Relaxed structures from a DFT study of Zn on W's site in free-standing monolayer 2H-WSe2

They can include metastable forms and reference structures, such as a clean host or a free molecule. Learned potentials proposed many of the starting structures, and made any amorphous part.

A slab (Se72W35Zn, charge +2), relaxed in r2SCAN+rVV10:
108
Lattice="19.7951 0 0 -9.8975 17.143 0 0 0 19" pbc="T T F"
Se 6.6 1.913 7.832
Se 9.898 1.914 7.827
Se 13.196 1.913 7.832
Se 0.002 2.027 7.846
Se -1.662 4.832 7.813
Se 1.663 4.834 7.812
Se 4.953 4.765 7.833
Se 8.249 4.766 7.836
Se 11.546 4.766 7.835
Se 14.842 4.764 7.832
Se -3.306 7.635 7.834
Se 0 7.645 7.835
Se 3.307 7.634 7.834
Se 6.603 7.62 7.827
Se 9.898 7.621 7.835
Se 13.192 7.62 7.827
Se -4.941 10.467 7.833
Se -1.646 10.482 7.828
Se 1.646 10.482 7.828
Se 4.942 10.467 7.833
Se 8.251 10.476 7.831
Se 11.544 10.476 7.831
Se -6.543 13.289 7.808
Se -3.279 13.326 7.834
Se 0 13.333 7.828
Se 3.28 13.326 7.834
Se 6.545 13.291 7.81
Se -8.139 16.13 7.835
Se 8.143 16.135 7.841
Se -4.881 16.171 7.809
Se -1.635 16.195 7.833
Se 1.635 16.195 7.833
Se 4.882 16.172 7.811
Se 3.271 1.893 7.856
Se 16.525 1.893 7.858
Se 9.897 13.369 7.853
Zn -0.001 0.003 9.498
W 6.614 0.006 9.5
W 9.898 0.017 9.501
W 13.181 0.006 9.501
W 4.949 2.861 9.501
W 8.251 2.857 9.501
W 11.544 2.858 9.501
W 14.847 2.861 9.501
W -1.657 2.984 9.505
W 1.657 2.984 9.501
W -3.309 5.73 9.501
W 0 5.739 9.502
W 3.309 5.73 9.502
W 6.597 5.723 9.502
W 9.898 5.718 9.501
W 13.198 5.723 9.501
W -1.653 8.588 9.501
W 1.653 8.588 9.501
W 4.96 8.568 9.501
W 8.243 8.574 9.5
W 11.552 8.574 9.5
W 14.835 8.568 9.501
W -6.592 11.418 9.5
W -3.29 11.422 9.501
W 0 11.432 9.501
W 3.29 11.422 9.5
W 6.593 11.418 9.499
W 9.898 11.433 9.499
W -8.145 14.221 9.493
W 8.145 14.221 9.5
W -4.93 14.279 9.499
W -1.636 14.286 9.501
W 1.636 14.286 9.501
W 4.93 14.279 9.5
W -6.488 17.091 9.498
W 6.488 17.092 9.5
Se 3.271 1.891 11.144
Se 16.523 1.891 11.146
Se 9.899 13.371 11.141
Se 6.6 1.913 11.17
Se 9.898 1.914 11.175
Se 13.195 1.913 11.17
Se -0.001 2.032 11.162
Se -1.664 4.836 11.192
Se 1.663 4.834 11.192
Se 4.953 4.764 11.17
Se 8.249 4.766 11.167
Se 11.546 4.766 11.167
Se 14.842 4.765 11.17
Se -3.307 7.635 11.168
Se 0 7.645 11.168
Se 3.307 7.635 11.169
Se 6.603 7.62 11.175
Se 9.898 7.622 11.166
Se 13.192 7.62 11.175
Se -4.942 10.468 11.168
Se -1.646 10.482 11.174
Se 1.646 10.482 11.174
Se 4.943 10.468 11.168
Se 8.252 10.477 11.168
Se 11.544 10.477 11.169
Se -6.547 13.293 11.188
Se -3.281 13.326 11.166
Se 0 13.333 11.174
Se 3.28 13.326 11.166
Se 6.546 13.291 11.189
Se -8.146 16.136 11.153
Se 8.144 16.133 11.158
Se -4.883 16.171 11.189
Se -1.636 16.195 11.168
Se 1.635 16.195 11.168
Se 4.883 16.171 11.19

A slab (Se72W35Zn, charge +2), relaxed in r2SCAN+rVV10:
108
Lattice="19.7951 0 0 -9.8975 17.143 0 0 0 19" pbc="T T F"
Se -6.534 13.275 7.738
Se -4.864 16.171 7.738
Se 3.26 1.912 7.804
Se 6.603 1.917 7.779
Se 9.907 1.916 7.788
Se 13.212 1.914 7.821
Se -1.657 4.803 7.82
Se 1.65 4.826 7.796
Se 4.949 4.77 7.788
Se 8.252 4.768 7.79
Se 11.553 4.763 7.803
Se 14.85 4.751 7.821
Se -3.303 7.623 7.805
Se -0.002 7.634 7.81
Se 3.303 7.634 7.795
Se 6.602 7.621 7.782
Se 9.898 7.619 7.79
Se 13.196 7.612 7.789
Se -4.937 10.459 7.784
Se -1.642 10.476 7.787
Se 1.648 10.481 7.791
Se 4.941 10.472 7.795
Se 8.244 10.477 7.787
Se 11.543 10.472 7.779
Se -3.27 13.321 7.777
Se 0.008 13.333 7.787
Se 3.288 13.334 7.809
Se 6.544 13.305 7.794
Se 9.875 13.369 7.801
Se -8.118 16.121 7.758
Se -1.625 16.196 7.784
Se 1.648 16.198 7.804
Se 4.913 16.183 7.818
Se 0.005 1.948 7.947
Se 16.543 1.882 7.898
Se 8.214 16.17 7.942
W 6.615 0.007 9.443
W 4.95 2.861 9.449
W -6.592 11.416 9.443
W 9.898 11.432 9.446
W -8.146 14.227 9.399
W -4.929 14.279 9.431
W -6.491 17.091 9.401
W 9.897 0.017 9.461
W 13.18 0.006 9.487
W 8.252 2.858 9.455
W 11.544 2.858 9.473
W 14.847 2.861 9.508
W 1.665 2.991 9.5
W -3.309 5.732 9.488
W 0 5.741 9.493
W 3.31 5.732 9.466
W 6.598 5.723 9.455
W 9.898 5.719 9.459
W 13.198 5.723 9.473
W -1.654 8.589 9.469
W 1.654 8.589 9.466
W 4.96 8.569 9.459
W 8.244 8.574 9.455
W 11.551 8.574 9.454
W 14.835 8.57 9.462
W -3.29 11.423 9.451
W 0 11.433 9.461
W 3.289 11.422 9.466
W 6.591 11.416 9.465
W 8.143 14.213 9.494
W -1.637 14.287 9.451
W 1.635 14.287 9.469
W 4.929 14.279 9.491
W -1.656 2.988 9.553
W 6.485 17.09 9.551
Zn 19.677 0.074 9.82
Se 3.285 1.875 11.092
Se 6.598 1.909 11.117
Se 9.888 1.914 11.137
Se 4.959 4.76 11.125
Se 8.247 4.766 11.122
Se 11.539 4.771 11.134
Se -3.312 7.65 11.14
Se 3.312 7.639 11.131
Se 6.606 7.619 11.13
Se 9.897 7.624 11.122
Se 13.188 7.629 11.137
Se 0.002 7.659 11.142
Se -4.946 10.477 11.12
Se -1.651 10.49 11.133
Se 1.644 10.484 11.137
Se 4.942 10.462 11.13
Se 8.259 10.475 11.124
Se 11.546 10.481 11.117
Se -6.557 13.308 11.114
Se -3.29 13.332 11.111
Se -0.009 13.334 11.133
Se 3.269 13.318 11.141
Se 9.919 13.369 11.088
Se -8.162 16.146 11.072
Se -4.901 16.173 11.116
Se -1.645 16.194 11.119
Se 1.621 16.192 11.14
Se 13.179 1.914 11.158
Se 16.506 1.903 11.185
Se 14.833 4.779 11.158
Se -1.67 4.871 11.199
Se 1.678 4.852 11.177
Se 6.54 13.271 11.175
Se 4.848 16.16 11.197
Se 0.009 2.129 11.262
Se 8.064 16.079 11.258

A slab (Se72W35Zn, charge +2, net moment 2 μB), relaxed in r2SCAN+rVV10:
108
Lattice="19.7951 0 0 -9.8975 17.143 0 0 0 19" pbc="T T F"
Se 6.59 1.91 7.835
Se 9.899 1.908 7.826
Se 13.207 1.91 7.835
Se 0.003 2.084 7.841
Se 4.949 4.763 7.833
Se 8.248 4.757 7.837
Se 11.55 4.757 7.837
Se 14.848 4.762 7.832
Se -1.663 4.861 7.808
Se 1.665 4.862 7.808
Se -3.307 7.646 7.835
Se 3.309 7.646 7.835
Se 6.6 7.611 7.829
Se 9.898 7.604 7.832
Se 13.196 7.611 7.829
Se 0.001 7.664 7.835
Se 8.244 10.449 7.832
Se 11.553 10.45 7.832
Se -4.945 10.47 7.83
Se -1.648 10.494 7.829
Se 1.649 10.494 7.829
Se 4.946 10.47 7.83
Se -6.563 13.293 7.805
Se -3.29 13.332 7.838
Se 0.001 13.342 7.827
Se 3.291 13.332 7.837
Se 6.564 13.293 7.806
Se 9.898 13.29 7.834
Se -4.916 16.167 7.801
Se -1.647 16.199 7.838
Se 1.649 16.199 7.838
Se 4.918 16.167 7.803
Se 3.255 1.895 7.859
Se 16.543 1.894 7.861
Se -8.217 16.125 7.879
Se 8.221 16.126 7.882
W 6.584 0.003 9.501
W 9.898 0.017 9.501
W 13.212 0.003 9.501
Zn -0.004 0.127 9.503
W 8.25 2.848 9.502
W 11.547 2.848 9.501
W 4.937 2.86 9.502
W 14.86 2.86 9.502
W -1.656 3.021 9.506
W 1.659 3.023 9.504
W -3.308 5.741 9.502
W 3.31 5.741 9.502
W 6.593 5.713 9.502
W 9.899 5.708 9.502
W 13.204 5.713 9.502
W 0.001 5.76 9.503
W -1.654 8.601 9.502
W 1.655 8.601 9.502
W 4.962 8.575 9.502
W 8.246 8.552 9.501
W 11.55 8.552 9.501
W 14.835 8.575 9.501
W -6.591 11.414 9.5
W -3.298 11.427 9.501
W 0.001 11.444 9.501
W 3.3 11.427 9.501
W 6.592 11.413 9.5
W 9.898 11.391 9.5
W 8.2 14.165 9.499
W 11.597 14.165 9.497
W -4.95 14.285 9.5
W -1.641 14.29 9.501
W 1.642 14.29 9.501
W 4.951 14.285 9.5
W -6.509 17.091 9.498
W 6.513 17.09 9.5
Se 3.255 1.893 11.143
Se 16.541 1.893 11.145
Se -8.224 16.132 11.109
Se 8.22 16.127 11.116
Se 6.59 1.909 11.167
Se 9.899 1.908 11.177
Se 13.207 1.909 11.168
Se 0.001 2.092 11.173
Se 4.949 4.763 11.172
Se 8.248 4.757 11.166
Se 11.55 4.757 11.166
Se 14.848 4.762 11.171
Se -1.664 4.864 11.198
Se 1.666 4.864 11.199
Se -3.308 7.646 11.169
Se 3.309 7.646 11.169
Se 6.601 7.611 11.174
Se 9.899 7.605 11.171
Se 13.196 7.611 11.174
Se 0.001 7.665 11.17
Se -4.945 10.471 11.172
Se -1.648 10.495 11.174
Se 1.649 10.495 11.174
Se 4.946 10.471 11.172
Se 8.244 10.451 11.169
Se 11.552 10.451 11.169
Se -6.565 13.296 11.193
Se -3.291 13.333 11.163
Se 0.001 13.343 11.175
Se 3.292 13.332 11.164
Se 6.565 13.294 11.193
Se 9.898 13.292 11.164
Se -4.917 16.167 11.197
Se -1.648 16.199 11.164
Se 1.649 16.199 11.164
Se 4.918 16.167 11.197

A slab (Se72W35Zn, charge +2, net moment 4 μB), relaxed in r2SCAN+rVV10:
108
Lattice="19.7951 0 0 -9.8975 17.143 0 0 0 19" pbc="T T F"
Se 3.314 1.914 7.84
Se 6.612 1.908 7.834
Se 9.9 1.906 7.826
Se 13.198 1.905 7.833
Se -1.649 4.834 7.789
Se 1.66 4.823 7.802
Se 4.96 4.771 7.833
Se 8.254 4.761 7.832
Se 11.549 4.759 7.837
Se 14.845 4.758 7.833
Se -3.306 7.626 7.838
Se 0.002 7.641 7.837
Se 3.306 7.629 7.83
Se 6.603 7.614 7.83
Se 9.9 7.612 7.832
Se 13.196 7.614 7.826
Se -4.948 10.469 7.832
Se -1.65 10.48 7.827
Se 1.645 10.478 7.83
Se 4.942 10.462 7.83
Se 8.245 10.459 7.832
Se 11.55 10.461 7.834
Se -6.565 13.308 7.805
Se -3.291 13.327 7.838
Se -0.005 13.33 7.827
Se 3.28 13.319 7.837
Se 6.548 13.291 7.801
Se 9.896 13.313 7.839
Se -4.911 16.172 7.805
Se -1.645 16.191 7.832
Se 1.639 16.19 7.838
Se 4.886 16.152 7.788
Se 16.526 1.886 7.856
Se 0.007 2.003 7.893
Se 8.163 16.131 7.891
Se -8.208 16.166 7.894
W 3.411 -0.002 9.5
W 9.892 0.01 9.5
Zn 19.77 0.011 9.498
W 11.546 2.848 9.5
W 4.966 2.867 9.501
W 8.26 2.857 9.501
W 14.85 2.853 9.5
W -1.676 3.013 9.5
W 1.72 2.981 9.501
W -3.293 5.71 9.5
W -0.002 5.726 9.501
W 3.305 5.729 9.501
W 6.606 5.716 9.501
W 9.899 5.712 9.501
W 13.203 5.717 9.5
W -1.653 8.586 9.5
W 1.658 8.581 9.5
W 4.956 8.566 9.501
W 8.248 8.562 9.501
W 11.552 8.558 9.5
W 14.834 8.568 9.5
W -6.594 11.424 9.5
W -3.297 11.419 9.5
W -0.004 11.429 9.5
W 3.294 11.414 9.5
W 6.587 11.414 9.5
W 9.896 11.406 9.5
W -8.192 14.187 9.5
W 8.174 14.16 9.5
W -4.949 14.284 9.5
W -1.642 14.286 9.5
W 1.634 14.279 9.5
W 4.937 14.28 9.5
W -3.295 17.139 9.5
W 3.305 17.138 9.5
W 6.448 17.085 9.499
Se 16.526 1.885 11.143
Se 0.008 2.005 11.108
Se 8.165 16.133 11.106
Se -8.21 16.167 11.106
Se 3.314 1.914 11.161
Se 6.612 1.908 11.167
Se 9.9 1.906 11.174
Se 13.198 1.905 11.167
Se -1.649 4.833 11.212
Se 1.66 4.824 11.199
Se 4.96 4.771 11.169
Se 8.254 4.761 11.169
Se 11.549 4.759 11.164
Se 14.845 4.758 11.167
Se -3.305 7.626 11.163
Se 0.002 7.641 11.164
Se 3.306 7.629 11.171
Se 6.604 7.614 11.172
Se 9.9 7.612 11.169
Se 13.196 7.614 11.175
Se -4.948 10.469 11.169
Se -1.65 10.48 11.174
Se 1.644 10.478 11.171
Se 4.942 10.463 11.17
Se 8.245 10.46 11.168
Se 11.55 10.461 11.167
Se -6.565 13.308 11.196
Se -3.291 13.327 11.163
Se -0.005 13.33 11.173
Se 3.28 13.319 11.163
Se 6.549 13.292 11.199
Se 9.895 13.313 11.161
Se -4.912 16.172 11.196
Se -1.645 16.191 11.168
Se 1.639 16.19 11.163
Se 4.886 16.152 11.212

A slab (Se72W35Zn, net moment 2 μB), relaxed in r2SCAN+rVV10:
108
Lattice="19.7951 0 0 -9.8975 17.143 0 0 0 19" pbc="T T F"
Se 3.299 1.912 7.844
Se 6.607 1.911 7.833
Se 9.905 1.908 7.831
Se 13.212 1.904 7.835
Se 0.019 2.035 7.837
Se -1.653 4.836 7.812
Se 1.668 4.836 7.814
Se 4.956 4.773 7.832
Se 8.255 4.763 7.834
Se 11.556 4.759 7.838
Se 14.857 4.753 7.835
Se -3.303 7.636 7.835
Se 0.001 7.65 7.833
Se 3.305 7.641 7.829
Se 6.603 7.619 7.832
Se 9.902 7.616 7.834
Se 13.199 7.614 7.831
Se -4.945 10.474 7.83
Se -1.652 10.486 7.829
Se 1.641 10.484 7.83
Se 4.935 10.464 7.828
Se 8.244 10.467 7.831
Se 11.549 10.47 7.832
Se -6.573 13.31 7.816
Se -3.294 13.333 7.834
Se -0.008 13.334 7.829
Se 3.275 13.321 7.833
Se 6.545 13.284 7.813
Se 9.894 13.333 7.843
Se 8.145 16.112 7.833
Se -8.194 16.161 7.825
Se -4.914 16.184 7.817
Se -1.644 16.193 7.831
Se 1.635 16.19 7.835
Se 4.884 16.16 7.811
Se 16.556 1.873 7.875
W 6.611 0 9.497
W 9.894 0.007 9.499
Zn 19.767 0.019 9.472
W 14.863 2.85 9.501
W 4.959 2.869 9.497
W 8.258 2.859 9.499
W 11.557 2.851 9.5
W -1.611 2.988 9.502
W 1.693 2.975 9.497
W -3.3 5.733 9.5
W 3.311 5.749 9.499
W 6.605 5.718 9.499
W 9.903 5.713 9.499
W 13.21 5.713 9.5
W 0.002 5.751 9.5
W -1.651 8.592 9.499
W 1.654 8.589 9.499
W 4.951 8.573 9.499
W 8.25 8.568 9.498
W 11.553 8.565 9.498
W 14.841 8.575 9.499
W -6.589 11.421 9.497
W -3.298 11.428 9.498
W -0.006 11.435 9.499
W 3.289 11.421 9.499
W 6.576 11.405 9.498
W 9.895 11.417 9.496
W -8.199 14.234 9.491
W 8.17 14.192 9.495
W -4.944 14.285 9.496
W -1.646 14.289 9.498
W 1.634 14.281 9.499
W 4.92 14.269 9.499
W 6.506 17.048 9.5
W -6.527 17.131 9.492
W 3.285 17.138 9.5
Se 3.298 1.908 11.147
Se 16.555 1.872 11.128
Se 9.896 13.336 11.145
Se -8.209 16.171 11.145
Se 6.605 1.91 11.163
Se 9.904 1.908 11.167
Se 13.211 1.904 11.166
Se 0.019 2.032 11.156
Se -1.653 4.838 11.189
Se 1.668 4.834 11.183
Se 4.956 4.772 11.164
Se 8.255 4.763 11.164
Se 11.555 4.76 11.162
Se 14.857 4.754 11.166
Se -3.304 7.637 11.164
Se 0.001 7.65 11.166
Se 3.305 7.64 11.17
Se 6.603 7.619 11.165
Se 9.902 7.616 11.164
Se 13.199 7.616 11.167
Se -4.947 10.475 11.166
Se -1.653 10.487 11.169
Se 1.641 10.484 11.168
Se 4.936 10.465 11.169
Se 8.246 10.469 11.164
Se 11.548 10.472 11.162
Se -6.577 13.314 11.173
Se -3.296 13.334 11.161
Se -0.009 13.335 11.169
Se 3.276 13.321 11.165
Se 6.549 13.286 11.181
Se 8.153 16.115 11.152
Se -4.919 16.185 11.174
Se -1.646 16.193 11.166
Se 1.634 16.189 11.164
Se 4.885 16.159 11.188

A slab (Se72W35Zn), relaxed in r2SCAN+rVV10:
108
Lattice="19.7951 0 0 -9.8975 17.143 0 0 0 19" pbc="T T F"
Se 6.586 1.906 7.834
Se 9.893 1.909 7.835
Se 13.187 1.909 7.835
Se 16.497 1.91 7.841
Se 0.002 2.049 7.834
Se -1.663 4.818 7.83
Se 4.94 4.756 7.834
Se 8.241 4.762 7.839
Se 11.541 4.765 7.838
Se 14.838 4.765 7.84
Se 1.659 4.853 7.803
Se -3.308 7.635 7.833
Se 3.304 7.642 7.836
Se 6.596 7.618 7.835
Se 9.893 7.618 7.838
Se 13.19 7.619 7.835
Se -0.005 7.652 7.834
Se -4.943 10.467 7.833
Se -1.646 10.482 7.833
Se 1.65 10.487 7.833
Se 4.943 10.477 7.834
Se 8.243 10.472 7.835
Se 11.542 10.474 7.84
Se -6.56 13.299 7.831
Se -3.276 13.319 7.834
Se 0.006 13.334 7.833
Se 3.29 13.332 7.835
Se 6.574 13.31 7.835
Se 9.899 13.338 7.842
Se -8.125 16.126 7.835
Se -4.868 16.159 7.803
Se -1.63 16.189 7.836
Se 1.644 16.191 7.834
Se 4.913 16.187 7.834
Se 3.234 1.871 7.884
Se 8.205 16.17 7.866
Zn 0.063 0.041 9.513
W 9.903 0.005 9.502
W 13.175 0.004 9.504
W 4.936 2.853 9.499
W 8.239 2.853 9.501
W 11.54 2.86 9.503
W 14.836 2.855 9.503
W 18.089 2.94 9.502
W 1.603 3.016 9.499
W -3.31 5.741 9.502
W 3.302 5.738 9.5
W 6.587 5.715 9.501
W 9.891 5.715 9.503
W 13.19 5.72 9.503
W 0.008 5.755 9.501
W -1.657 8.587 9.502
W 1.649 8.592 9.502
W 4.953 8.579 9.502
W 8.243 8.57 9.503
W 11.545 8.569 9.503
W 14.84 8.572 9.503
W -6.584 11.411 9.503
W -3.292 11.42 9.502
W 0.002 11.433 9.502
W 3.295 11.432 9.503
W 6.588 11.414 9.504
W 9.887 11.427 9.504
W 11.587 14.202 9.503
W -4.912 14.278 9.501
W -1.635 14.281 9.502
W 1.647 14.286 9.503
W 4.93 14.279 9.505
W 8.209 14.254 9.506
W -6.486 17.028 9.499
W -3.28 17.14 9.5
W 6.548 17.131 9.505
Se 3.233 1.871 11.113
Se 8.199 16.167 11.149
Se 6.584 1.906 11.166
Se 9.891 1.909 11.169
Se 13.186 1.909 11.172
Se 16.498 1.912 11.166
Se 0.004 2.051 11.17
Se -1.662 4.819 11.173
Se 4.939 4.754 11.166
Se 8.24 4.761 11.164
Se 11.54 4.765 11.168
Se 14.839 4.765 11.166
Se 1.659 4.852 11.197
Se -3.307 7.635 11.172
Se 3.304 7.641 11.166
Se 6.595 7.617 11.169
Se 9.893 7.618 11.168
Se 13.191 7.62 11.171
Se -0.005 7.651 11.169
Se -4.942 10.468 11.172
Se -1.646 10.482 11.171
Se 1.649 10.486 11.172
Se 4.942 10.476 11.172
Se 8.243 10.471 11.172
Se 11.543 10.474 11.167
Se -6.558 13.3 11.173
Se -3.277 13.319 11.169
Se 0.005 13.333 11.172
Se 3.289 13.331 11.172
Se 6.573 13.309 11.175
Se 9.901 13.338 11.166
Se -8.122 16.126 11.17
Se -4.869 16.16 11.197
Se -1.631 16.19 11.166
Se 1.642 16.191 11.172
Se 4.911 16.187 11.175

A slab (Se72W35Zn, net moment 4 μB), relaxed in r2SCAN+rVV10:
108
Lattice="19.7951 0 0 -9.8975 17.143 0 0 0 19" pbc="T T F"
Se 6.597 1.905 7.837
Se 9.898 1.907 7.833
Se 13.2 1.904 7.837
Se 0.004 2.036 7.83
Se -1.659 4.83 7.819
Se 1.661 4.831 7.818
Se 4.95 4.766 7.836
Se 8.248 4.759 7.836
Se 11.549 4.759 7.836
Se 14.848 4.765 7.836
Se -3.303 7.639 7.832
Se 0 7.649 7.836
Se 3.304 7.639 7.833
Se 6.599 7.615 7.833
Se 9.898 7.612 7.836
Se 13.197 7.615 7.833
Se -4.943 10.471 7.834
Se -1.647 10.487 7.831
Se 1.647 10.487 7.831
Se 4.943 10.471 7.833
Se 8.245 10.464 7.835
Se 11.551 10.464 7.835
Se -6.556 13.3 7.803
Se -3.287 13.33 7.838
Se 0 13.337 7.831
Se 3.287 13.33 7.838
Se 6.555 13.298 7.805
Se -4.917 16.17 7.808
Se -1.644 16.193 7.834
Se 1.644 16.193 7.834
Se 4.917 16.17 7.81
Se 3.279 1.907 7.855
Se 16.519 1.904 7.856
Se 9.897 13.321 7.85
Se -8.217 16.141 7.886
Se 8.212 16.134 7.879
W 9.898 0.005 9.501
Zn -0.014 0.116 9.5
W 4.949 2.862 9.501
W 8.249 2.854 9.501
W 11.548 2.854 9.501
W 14.848 2.86 9.501
W -1.664 2.972 9.503
W 1.668 2.974 9.503
W -3.304 5.744 9.501
W 3.306 5.744 9.501
W 6.598 5.715 9.501
W 9.898 5.71 9.501
W 13.198 5.715 9.501
W 0.001 5.751 9.502
W -1.653 8.592 9.501
W 1.653 8.592 9.501
W 4.953 8.573 9.501
W 8.245 8.563 9.501
W 11.551 8.563 9.5
W 14.843 8.574 9.501
W -6.588 11.422 9.5
W -3.294 11.426 9.5
W 0 11.437 9.5
W 3.294 11.426 9.5
W 6.587 11.419 9.501
W 9.898 11.407 9.5
W -8.171 14.184 9.499
W 8.17 14.185 9.5
W -4.943 14.28 9.5
W -1.641 14.289 9.5
W 1.641 14.289 9.5
W 4.942 14.278 9.5
W -6.506 17.117 9.5
W -3.297 17.136 9.5
W 3.296 17.136 9.501
W 6.511 17.114 9.501
Se 3.28 1.906 11.148
Se 16.518 1.903 11.147
Se 9.897 13.322 11.15
Se -8.22 16.143 11.111
Se 8.213 16.135 11.121
Se 6.597 1.905 11.165
Se 9.898 1.906 11.168
Se 13.2 1.904 11.165
Se 0.003 2.041 11.178
Se -1.66 4.831 11.185
Se 1.662 4.833 11.186
Se 4.95 4.766 11.167
Se 8.248 4.759 11.165
Se 11.549 4.759 11.165
Se 14.847 4.765 11.166
Se -3.303 7.64 11.169
Se 3.304 7.64 11.169
Se 6.599 7.615 11.168
Se 9.898 7.613 11.165
Se 13.197 7.615 11.168
Se 0 7.65 11.167
Se -4.943 10.471 11.167
Se -1.647 10.487 11.17
Se 1.647 10.487 11.17
Se 4.943 10.471 11.168
Se 8.245 10.464 11.166
Se 11.551 10.464 11.166
Se -6.557 13.301 11.197
Se -3.288 13.331 11.163
Se 0 13.337 11.17
Se 3.287 13.33 11.163
Se 6.556 13.298 11.196
Se -4.917 16.17 11.192
Se -1.644 16.193 11.166
Se 1.644 16.193 11.167
Se 4.917 16.17 11.191

A slab (Se72W35Zn, charge +1, net moment 1 μB), relaxed in r2SCAN+rVV10:
108
Lattice="19.7951 0 0 -9.8975 17.143 0 0 0 19" pbc="T T F"
Se 6.592 1.909 7.833
Se 9.897 1.91 7.829
Se 13.203 1.909 7.832
Se 0 2.065 7.841
Se 4.948 4.761 7.833
Se 8.247 4.76 7.836
Se 11.548 4.761 7.836
Se 14.847 4.761 7.832
Se -1.662 4.853 7.809
Se 1.663 4.852 7.81
Se -3.307 7.643 7.832
Se 3.307 7.643 7.832
Se 6.601 7.615 7.83
Se 9.898 7.612 7.833
Se 13.194 7.615 7.829
Se 0 7.658 7.833
Se -4.942 10.47 7.829
Se -1.648 10.49 7.829
Se 1.648 10.49 7.829
Se 4.943 10.47 7.829
Se 8.246 10.463 7.832
Se 11.55 10.463 7.833
Se -6.566 13.297 7.822
Se -3.287 13.329 7.834
Se 0 13.338 7.828
Se 3.287 13.329 7.833
Se 6.566 13.297 7.821
Se 9.899 13.32 7.841
Se -8.18 16.137 7.843
Se 8.181 16.137 7.842
Se -4.901 16.172 7.816
Se -1.641 16.194 7.835
Se 1.641 16.194 7.835
Se 4.901 16.172 7.814
Se 3.255 1.889 7.864
Se 16.54 1.89 7.862
Zn -0.002 0.039 9.511
W 6.605 0.004 9.5
W 9.898 0.012 9.5
W 13.19 0.004 9.499
W 4.941 2.857 9.5
W 8.247 2.853 9.5
W 11.548 2.853 9.499
W 14.854 2.857 9.499
W -1.649 3.006 9.5
W 1.649 3.007 9.501
W -3.308 5.741 9.499
W 3.308 5.741 9.5
W 6.593 5.715 9.5
W 9.898 5.712 9.5
W 13.202 5.715 9.499
W 0 5.758 9.5
W -1.654 8.595 9.499
W 1.654 8.595 9.5
W 4.957 8.575 9.5
W 8.247 8.562 9.5
W 11.549 8.562 9.5
W 14.838 8.575 9.499
W -6.586 11.409 9.5
W -3.295 11.426 9.5
W 0 11.439 9.5
W 3.296 11.427 9.5
W 6.586 11.409 9.5
W 9.898 11.41 9.5
W -8.201 14.207 9.501
W 8.202 14.207 9.5
W -4.934 14.28 9.5
W -1.641 14.286 9.5
W 1.642 14.286 9.5
W 4.934 14.28 9.499
W -6.524 17.074 9.5
W 6.524 17.075 9.498
Se 3.255 1.89 11.137
Se 16.54 1.89 11.136
Se 6.592 1.909 11.168
Se 9.898 1.91 11.171
Se 13.204 1.909 11.167
Se 0 2.071 11.165
Se 4.948 4.761 11.167
Se 8.247 4.76 11.164
Se 11.548 4.761 11.163
Se 14.847 4.761 11.166
Se -1.663 4.854 11.19
Se 1.663 4.854 11.191
Se -3.307 7.643 11.167
Se 3.307 7.643 11.167
Se 6.601 7.616 11.17
Se 9.898 7.612 11.167
Se 13.195 7.615 11.169
Se 0 7.658 11.167
Se -4.942 10.47 11.17
Se -1.648 10.489 11.17
Se 1.648 10.49 11.17
Se 4.943 10.47 11.17
Se 8.246 10.463 11.167
Se 11.55 10.463 11.167
Se -6.565 13.296 11.179
Se -3.286 13.328 11.166
Se 0.001 13.338 11.171
Se 3.287 13.329 11.166
Se 6.566 13.297 11.178
Se 9.898 13.32 11.16
Se -8.176 16.135 11.162
Se 8.178 16.136 11.16
Se -4.9 16.172 11.186
Se -1.641 16.194 11.165
Se 1.642 16.194 11.165
Se 4.902 16.172 11.184
